Relaxed crystal structures

LuZnGaO4 (R3m), relaxed in HSE06:
{"group": "R3m", "cell": {"a": 3.391, "c": 25.379}, "sites": [["Zn", "3a", 0, 0, 0], ["Lu", "3a", 0, 0, 0.214], ["Ga", "3a", 0, 0, 0.4301], ["O", "3a", 0, 0, 0.0965], ["O", "3a", 0, 0, 0.3537], ["O", "3a", 0, 0, 0.5054], ["O", "3a", 0, 0, 0.9223]]}

YZnGaO4 (R3m), relaxed in HSE06:
{"group": "R3m", "cell": {"a": 3.446, "c": 25.122}, "sites": [["Zn", "3a", 0, 0, 0], ["Y", "3a", 0, 0, 0.213], ["Ga", "3a", 0, 0, 0.4283], ["O", "3a", 0, 0, 0.0943], ["O", "3a", 0, 0, 0.3518], ["O", "3a", 0, 0, 0.5036], ["O", "3a", 0, 0, 0.9216]]}

YZnInO4 (R3m), relaxed in HSE06:
{"group": "R3m", "cell": {"a": 3.569, "c": 25.837}, "sites": [["Zn", "3a", 0, 0, 0], ["Y", "3a", 0, 0, 0.2207], ["In", "3a", 0, 0, 0.4308], ["O", "3a", 0, 0, 0.0927], ["O", "3a", 0, 0, 0.3474], ["O", "3a", 0, 0, 0.512], ["O", "3a", 0, 0, 0.9238]]}

KYZnO3 (P63mc), relaxed in HSE06:
{"group": "P6_3mc", "cell": {"a": 3.404, "c": 17.545}, "sites": [["Y", "2a", 0, 0, 0], ["O", "2b", "1/3", "2/3", 0.0622], ["Zn", "2b", "1/3", "2/3", 0.1732], ["O", "2a", 0, 0, 0.2107], ["K", "2b", "1/3", "2/3", 0.8219], ["O", "2b", "1/3", "2/3", 0.4334]]}

LiYZnO3 (P3m1), relaxed in HSE06:
{"group": "P3m1", "cell": {"a": 3.358, "c": 7.879}, "sites": [["Y", "1a", 0, 0, 0], ["O", "1b", "1/3", "2/3", 0.1508], ["Zn", "1b", "1/3", "2/3", 0.3916], ["O", "1a", 0, 0, 0.4917], ["Li", "1c", "2/3", "1/3", 0.6345], ["O", "1c", "2/3", "1/3", 0.8644]]}

LiCaZnO2F (P3m1), relaxed in HSE06:
{"group": "P3m1", "cell": {"a": 3.324, "c": 7.985}, "sites": [["Ca", "1a", 0, 0, 0], ["O", "1b", "1/3", "2/3", 0.1333], ["Zn", "1b", "1/3", "2/3", 0.3659], ["O", "1a", 0, 0, 0.4783], ["Li", "1c", "2/3", "1/3", 0.6008], ["F", "1c", "2/3", "1/3", 0.8265]]}

K2Y2ZnO5 (P3m1), relaxed in HSE06:
{"group": "P3m1", "cell": {"a": 3.42, "c": 15.007}, "sites": [["O", "1a", 0, 0, 0], ["K", "1c", "2/3", "1/3", 0.1292], ["O", "1b", "1/3", "2/3", 0.26], ["Y", "1a", 0, 0, 0.3369], ["O", "1c", "2/3", "1/3", 0.4143], ["K", "1b", "1/3", "2/3", 0.5443], ["O", "1a", 0, 0, 0.6751], ["Y", "1c", "2/3", "1/3", 0.7523], ["O", "1b", "1/3", "2/3", 0.8253], ["Zn", "1b", "1/3", "2/3", 0.9555]]}

Na2La2ZnO5 (P3m1), relaxed in HSE06:
{"group": "P3m1", "cell": {"a": 3.595, "c": 13.757}, "sites": [["O", "1a", 0, 0, 0], ["Na", "1c", "2/3", "1/3", 0.1126], ["O", "1b", "1/3", "2/3", 0.2281], ["La", "1a", 0, 0, 0.3177], ["O", "1c", "2/3", "1/3", 0.4082], ["Na", "1b", "1/3", "2/3", 0.5224], ["O", "1a", 0, 0, 0.6383], ["La", "1c", "2/3", "1/3", 0.7283], ["O", "1b", "1/3", "2/3", 0.8139], ["Zn", "1b", "1/3", "2/3", 0.9547]]}

Ca4ZnO5 (P3m1), relaxed in HSE06:
{"group": "P3m1", "cell": {"a": 3.381, "c": 13.788}, "sites": [["O", "1a", 0, 0, 0], ["Ca", "1c", "2/3", "1/3", 0.1082], ["O", "1b", "1/3", "2/3", 0.1992], ["Ca", "1a", 0, 0, 0.3101], ["O", "1c", "2/3", "1/3", 0.401], ["Ca", "1b", "1/3", "2/3", 0.512], ["O", "1a", 0, 0, 0.6028], ["Ca", "1c", "2/3", "1/3", 0.7142], ["O", "1b", "1/3", "2/3", 0.7964], ["Zn", "1b", "1/3", "2/3", 0.9278]]}

YZnScO4 (R3m), relaxed in HSE06:
{"group": "R3m", "cell": {"a": 3.498, "c": 26.068}, "sites": [["Zn", "3a", 0, 0, 0], ["Y", "3a", 0, 0, 0.2191], ["Sc", "3a", 0, 0, 0.4325], ["O", "3a", 0, 0, 0.0984], ["O", "3a", 0, 0, 0.3517], ["O", "3a", 0, 0, 0.5111], ["O", "3a", 0, 0, 0.9249]]}

RbYZnO3 (R3m), relaxed in HSE06:
{"group": "R3m", "cell": {"a": 3.416, "c": 27.298}, "sites": [["O", "3a", 0, 0, 0], ["Rb", "3a", 0, 0, 0.4101], ["O", "3a", 0, 0, 0.8214], ["Y", "3a", 0, 0, 0.1972], ["O", "3a", 0, 0, 0.5707], ["Zn", "3a", 0, 0, 0.6422]]}

KLiZnO2 (I-4m2), relaxed in HSE06:
{"group": "I-4m2", "cell": {"a": 3.454, "c": 11.231}, "sites": [["K", "2a", 0, 0, 0], ["Zn", "2c", 0, 0.5, 0.25], ["Li", "2d", 0, 0.5, 0.75], ["O", "4e", 0, 0, 0.336]]}

CsLiZnO2 (I-4m2), relaxed in HSE06:
{"group": "I-4m2", "cell": {"a": 3.574, "c": 11.997}, "sites": [["Cs", "2a", 0, 0, 0], ["Zn", "2c", 0, 0.5, 0.25], ["Li", "2d", 0, 0.5, 0.75], ["O", "4e", 0, 0, 0.3248]]}
